Relaxed structures from a DFT study of these cases:
- trichloro(cyclopentadienyl)hafnium adsorbed on TiN(111), with a full layer of O in the places of the next N, and H on one O in three
- the reaction O-H* + HfCpCl3 → O-Hf(C5H5)Cl2* + HCl (HfCpCl3 = trichloro(cyclopentadienyl)hafnium) on TiN(111), with a full layer of O in the places of the next N, and H on one O in three
- the reaction O-H* + HfCpCl3 → O-HfCl3* + CpH (HfCpCl3 = trichloro(cyclopentadienyl)hafnium) on TiN(111), with a full layer of O in the places of the next N, and H on one O in three

They can include metastable forms and reference structures, such as a clean host or a free molecule. Learned potentials proposed many of the starting structures, and made any amorphous part.

A slab (C5Cl2H8HfN36O24Ti48), relaxed in r2SCAN+rVV10 with the first 48 atoms held:
124
Lattice="10.3475 0 0 -5.1737 8.9612 0 0 0 30" pbc="T T F"
O 1.725 0 6
O 6.898 0 6
O -0.862 1.494 6
O 4.311 1.494 6
O 1.725 2.987 6
O 6.898 2.987 6
O -0.862 4.481 6
O 4.311 4.481 6
O -3.449 5.974 6
O 1.725 5.974 6
O -0.862 7.468 6
O 4.312 7.468 6
Ti 3.449 0 6.95
Ti 8.623 0 6.95
Ti 0.862 1.494 6.95
Ti 6.036 1.494 6.95
Ti -1.725 2.987 6.95
Ti 3.449 2.987 6.95
Ti 0.862 4.481 6.95
Ti 6.036 4.481 6.95
Ti -1.725 5.974 6.95
Ti 3.449 5.974 6.95
Ti -4.311 7.468 6.95
Ti 0.862 7.468 6.95
N 0 0 8.169
N 5.174 0 8.169
N 2.587 1.494 8.169
N 7.761 1.494 8.169
N 0 2.987 8.169
N 5.174 2.987 8.169
N -2.587 4.481 8.169
N 2.587 4.481 8.169
N 0 5.974 8.169
N 5.174 5.974 8.169
N -2.587 7.468 8.169
N 2.587 7.468 8.169
Ti 1.725 0 9.389
Ti 6.898 0 9.389
Ti -0.862 1.494 9.389
Ti 4.311 1.494 9.389
Ti 1.725 2.987 9.389
Ti 6.898 2.987 9.389
Ti -0.862 4.481 9.389
Ti 4.311 4.481 9.389
Ti -3.449 5.974 9.389
Ti 1.725 5.974 9.389
Ti -0.862 7.468 9.389
Ti 4.312 7.468 9.389
N 0.859 1.499 10.612
N 6.033 1.498 10.613
N -1.721 2.991 10.614
N 3.451 2.986 10.616
N 0.863 4.478 10.616
N 6.035 4.474 10.613
N -1.723 5.978 10.616
N 3.446 5.974 10.61
N -4.31 7.465 10.609
N 0.863 7.466 10.612
N -1.726 8.955 10.615
N 3.446 8.957 10.607
Ti 0.005 0.004 11.812
Ti 5.174 0 11.837
Ti 2.582 1.491 11.84
Ti 7.77 1.485 11.826
Ti -2.589 4.486 11.845
Ti 2.598 4.486 11.847
Ti 0.001 5.97 11.844
Ti 5.177 5.96 11.819
Ti -2.609 7.465 11.848
Ti 2.583 7.466 11.839
Ti 0.001 2.989 11.853
Ti 5.171 2.989 11.852
N 4.303 7.465 13.031
N -0.857 1.5 13.064
N 4.311 1.506 13.069
N 1.702 2.971 13.077
N 6.874 3.004 13.071
N -0.858 4.467 13.077
N 4.317 4.474 13.078
N -3.434 5.972 13.057
N 1.718 5.981 13.065
N -0.85 7.465 13.079
N 1.719 8.949 13.051
N -3.435 8.957 13.053
Ti 8.603 0.048 14.221
Ti 6.066 1.432 14.238
Ti 3.437 5.941 14.236
Ti 6.001 7.462 14.171
Ti 3.503 0.049 14.265
Ti 0.875 1.393 14.265
Ti 3.357 2.969 14.255
Ti 8.531 3.005 14.255
Ti 0.891 4.532 14.262
Ti 6.041 4.588 14.274
Ti -1.67 5.919 14.272
Ti 0.885 7.469 14.313
O 7.747 1.503 15.215
O 2.584 4.473 15.244
O 5.184 0.003 15.259
O 2.575 1.472 15.257
O 7.748 4.493 15.262
O 0.016 5.975 15.272
O -2.574 7.467 15.312
O 5.119 8.842 15.334
O -0.022 2.95 15.389
O 5.172 2.989 15.388
O 5.11 6.098 15.403
O 2.734 7.5 15.389
H -0.101 2.814 16.346
H 5.238 2.914 16.347
H -2.791 7.515 16.292
Hf 4.255 7.516 17.011
H 1.53 5.917 17.163
H 3.724 4.406 17.306
Cl 9.024 0.807 17.847
C 2.364 6.075 17.827
C 3.534 5.281 17.903
Cl -3.755 7.679 17.897
C 2.499 7.132 18.748
C 4.379 5.839 18.885
H 1.793 7.932 18.902
H 5.356 5.477 19.163
C 3.749 6.992 19.398
H 4.164 7.672 20.125
